Relaxed point defects in BaMgSbF (P4/nmm)

Each is one defect in a periodic cell, named by the atoms that it adds and removes. Nearby atoms may have rearranged, and its site needn't be the most stable one. Unless it was free, the lattice is the bulk crystal's, which may come from another functional.

One interstitial H atom (Ba12F12HMg12Sb12, charge +1), loosely relaxed in r2SCAN+rVV10:
49
Lattice="-4.5957 9.1915 0 -4.5957 0 -9.7053 -9.1915 -9.1915 0" pbc="T T T"
F -12.637 -5.736 -9.684
F -10.342 -3.471 -9.666
F -14.929 -3.44 -9.677
F -17.233 -1.16 -9.692
F -12.653 -1.155 -9.676
F -8.045 -1.157 -9.686
F -8.045 3.448 -9.693
F -12.654 3.453 -9.675
F -10.344 5.747 -9.664
Ba -12.64 -8.049 -8.37
Ba -8.053 1.146 -8.353
Ba -8.047 -3.454 -8.312
Ba -12.634 -3.445 -8.319
Ba -12.629 1.143 -8.346
Ba -8.038 5.738 -8.33
Sb -5.753 -1.167 -6.583
Sb -10.343 3.447 -6.556
Sb -5.754 3.455 -6.576
Sb -10.354 -5.746 -6.544
Sb -14.949 -1.164 -6.55
Sb -10.344 -1.16 -6.549
Mg -14.856 1.14 -4.962
Mg -5.836 1.145 -5.008
Mg -12.661 -5.705 -4.867
Mg -10.317 1.145 -4.858
Mg -8.066 7.997 -4.867
Mg -8.035 -5.736 -4.832
Mg -5.75 -3.457 -4.827
Mg -10.337 -3.447 -4.815
Mg -12.632 -1.171 -4.831
Mg -8.043 -1.171 -4.836
Mg -8.049 3.47 -4.836
Mg -5.751 5.74 -4.806
Sb -12.637 -3.455 -3.103
Sb -8.036 -3.454 -3.115
Sb -12.634 1.144 -3.111
Sb -3.547 1.148 -3.081
Sb -7.974 1.152 -3.118
Sb -8.05 5.751 -3.099
H -10.888 -8.036 -3.045
Ba -10.33 -5.711 -1.314
Ba -10.341 -1.156 -1.339
Ba -5.764 -1.192 -1.3
Ba -10.343 3.449 -1.338
Ba -5.767 3.478 -1.301
Ba -5.739 8.008 -1.318
F -10.333 1.142 0
F -5.744 1.142 -0.003
F -1.166 1.143 -0.021

One interstitial H atom (Ba12F12HMg12Sb12, atomic moments summing to 0.4 μB), loosely relaxed in r2SCAN+rVV10:
49
Lattice="-4.5957 9.1915 0 -4.5957 0 -9.7053 -9.1915 -9.1915 0" pbc="T T T"
Ba -12.623 -8.058 -8.4
H -10.329 -5.831 -8.413
Ba -12.628 -3.496 -8.389
Ba -8.049 -3.492 -8.375
Ba -12.646 1.123 -8.381
Ba -8.035 1.125 -8.373
Ba -8.032 5.707 -8.378
Sb -14.945 -1.172 -6.607
Sb -10.339 -1.193 -6.603
Sb -5.749 -1.18 -6.632
Sb -10.343 3.421 -6.574
Sb -5.752 3.404 -6.578
Sb -10.339 -5.78 -6.445
Mg -12.64 -1.178 -4.892
Mg -8.032 -1.17 -4.888
Mg -10.332 1.102 -4.872
Mg -5.748 1.101 -4.88
Mg -8.046 3.416 -4.861
Mg -10.331 5.729 -4.882
Mg -5.751 5.728 -4.877
Mg -8.054 8.006 -4.889
Mg -12.68 -5.771 -4.803
Mg -10.338 -3.437 -4.805
Mg -14.933 1.076 -4.807
Mg -12.594 3.41 -4.795
Sb -8.039 5.708 -3.15
Sb -12.662 -3.44 -3.131
Sb -8.008 -3.448 -3.143
Sb -12.606 1.084 -3.126
Sb -8.034 1.127 -3.147
Sb -3.468 1.093 -3.142
Ba -10.364 -5.778 -1.444
Ba -10.345 -1.202 -1.38
Ba -5.746 -1.167 -1.368
Ba -10.337 3.412 -1.367
Ba -5.735 3.417 -1.395
Ba -5.749 8.009 -1.36
F -8.101 -5.772 -0.061
F -10.333 -3.496 -0.028
F -5.741 -3.445 -0.026
F -12.643 -1.178 -0.011
F -8.046 -1.181 -0.007
F -3.446 -1.182 -0.004
F -10.331 1.057 -0.05
F -5.745 1.125 -0.013
F -1.145 1.126 -0.027
F -7.987 3.417 -0.041
F -3.446 3.418 -0.028
F -5.745 5.703 -0.016

One interstitial H atom (Ba24F24HMg24Sb24, charge -1), relaxed in r2SCAN+rVV10:
97
Lattice="9.1915 -4.5957 -9.7053 9.1915 4.5957 9.7053 4.5957 -9.1915 9.7053" pbc="T T T"
H 10.306 -3.458 -5.797
Mg 10.341 -5.571 -4.906
Mg 8.228 -3.444 -4.917
Mg 12.486 -3.446 -4.889
Sb 10.341 -8.002 -3.147
Sb 5.785 -3.444 -3.147
Sb 10.347 -3.442 -2.891
Ba 8.05 -5.735 -1.357
Ba 8.052 -1.146 -1.35
Ba 12.634 -10.327 -1.338
Ba 12.639 -5.737 -1.349
Ba 3.461 -1.15 -1.337
Ba 12.638 -1.145 -1.345
F 10.335 -10.34 0.013
F 14.942 -10.318 0.002
F 8.039 -8.041 0.019
F 12.638 -8.033 0.024
F 10.342 -5.782 0.039
F 5.746 -5.748 0.02
F 14.949 -5.75 0.02
F 3.448 -3.448 0.024
F 8.008 -3.443 0.04
F 12.675 -3.442 0.043
F 17.238 -3.45 0.021
F 5.754 -1.154 0.02
F 14.941 -1.153 0.021
F 10.344 -1.11 0.043
Ba 10.343 -3.446 1.327
Ba 14.937 -12.641 1.388
Ba 10.341 -8.05 1.387
Ba 14.941 -8.045 1.389
Ba 14.948 -3.451 1.392
Ba 5.74 -3.448 1.39
Sb 12.614 -10.309 3.116
Sb 17.269 -10.323 3.121
Sb 3.477 -1.168 3.122
Sb 17.203 -1.175 3.115
Sb 8.046 -5.741 3.156
Sb 12.644 -5.737 3.158
Sb 17.241 -5.745 3.16
Sb 8.047 -1.145 3.155
Sb 12.641 -1.141 3.155
Mg 14.939 -10.5 4.807
Mg 10.367 -10.35 4.864
Mg 12.656 -8.056 4.86
Mg 17.229 -8.062 4.858
Mg 8.05 -8.042 4.874
Mg 14.945 -5.754 4.884
Mg 5.743 -5.741 4.873
Mg 10.35 -5.742 4.871
Mg 19.53 -5.733 4.887
Mg 3.436 -3.424 4.861
Mg 8.045 -3.439 4.869
Mg 12.649 -3.438 4.866
Mg 17.248 -3.425 4.858
Mg 5.731 -1.134 4.862
Mg 10.345 -1.142 4.862
Mg 14.958 -1.132 4.861
Mg 8.034 1.149 4.884
Mg 12.658 1.151 4.886
Sb 14.942 -8.073 6.56
Sb 5.747 -8.044 6.586
Sb 10.349 -8.038 6.587
Sb 19.533 -8.038 6.588
Sb 5.749 -3.441 6.583
Sb 10.349 -3.436 6.587
Sb 14.942 -3.446 6.587
Sb 5.72 1.152 6.562
Sb 10.346 1.151 6.589
Ba 17.237 -5.737 8.345
Ba 8.049 -5.74 8.374
Ba 12.654 -5.745 8.352
Ba 8.041 -1.138 8.358
Ba 12.653 -1.136 8.354
Ba 8.039 3.447 8.37
F 8.068 -8.037 9.709
F 12.642 -8.026 9.726
F 17.233 -8.023 9.726
F 21.808 -8.034 9.707
F 10.359 -5.742 9.717
F 14.944 -5.74 9.719
F 8.048 -3.433 9.723
F 12.643 -3.439 9.719
F 10.35 -1.15 9.718
F 10.347 3.419 9.707
Ba 10.342 -8.043 11.091
Ba 14.939 -8.031 11.091
Ba 19.537 -8.043 11.092
Ba 10.345 -3.445 11.084
Ba 14.939 -3.446 11.083
Ba 10.343 1.149 11.097
Sb 12.643 -5.745 12.861
Sb 17.237 -5.742 12.865
Sb 12.637 -1.152 12.863
Mg 10.327 -5.754 14.57
Mg 14.94 -5.745 14.574
Mg 12.635 -3.449 14.577
